Relaxed structures: P-4m2 Si3Ge(110) [diamond structure (100)] on P63mc ZnO(11-20)

1 cell of Si3Ge(110) on 1 of ZnO(11-20), with [1-10] along [0001]; the film is strained by +1.9% and −4.9% in the plane and +1.6% along its normal. The learned potential PET-MAD placed the film on the substrate, for up to three pairs of terminations. DFT then relaxed up to 6 Å on each side of the interface, with the rest of the substrate held and the rest of the film rigid, and the same atoms of each slab alone.

The strained slab of P-4m2 Si3Ge(110) [diamond structure (100)] alone (Ge9H4Si27), relaxed in r2SCAN+rVV10:
40
Lattice="5.2019 0 0 0 5.5981 0 0 0 40.32" pbc="T T F"
Si 4.846 1.845 7.317
Ge 2.941 1.433 8.667
Si 4.912 3.521 8.874
Si 3.874 5.274 10.077
Si 1.422 2.566 10.156
Ge 0.1 1.048 11.469
Si 2.635 3.958 11.581
Si 3.983 2.511 12.877
Si 1.342 5.286 12.969
Ge 2.665 1.097 14.312
Si 0.064 3.897 14.312
Si 1.367 2.536 15.7
Si 3.966 5.26 15.701
Ge 0.064 1.097 17.09
Si 2.665 3.897 17.091
Si 3.967 2.536 18.479
Si 1.365 5.26 18.48
Ge 2.665 1.097 19.869
Si 0.064 3.897 19.87
Si 1.367 2.536 21.258
Si 3.966 5.26 21.259
Ge 0.064 1.097 22.648
Si 2.665 3.897 22.649
Si 3.967 2.536 24.036
Si 1.365 5.26 24.038
Ge 2.665 1.097 25.427
Si 0.064 3.897 25.428
Si 1.359 2.529 26.81
Si 3.972 5.268 26.821
Ge 0.058 1.118 28.212
Si 2.664 3.887 28.194
Si 3.944 2.529 29.621
Si 1.385 5.282 29.56
Si 0.048 3.959 30.925
Ge 2.712 1.024 30.982
H 0.944 3.19 31.818
H 1.789 1.744 31.956
Si 4.025 5.274 32.363
H 4.915 0.494 33.229
H 3.127 4.471 33.238
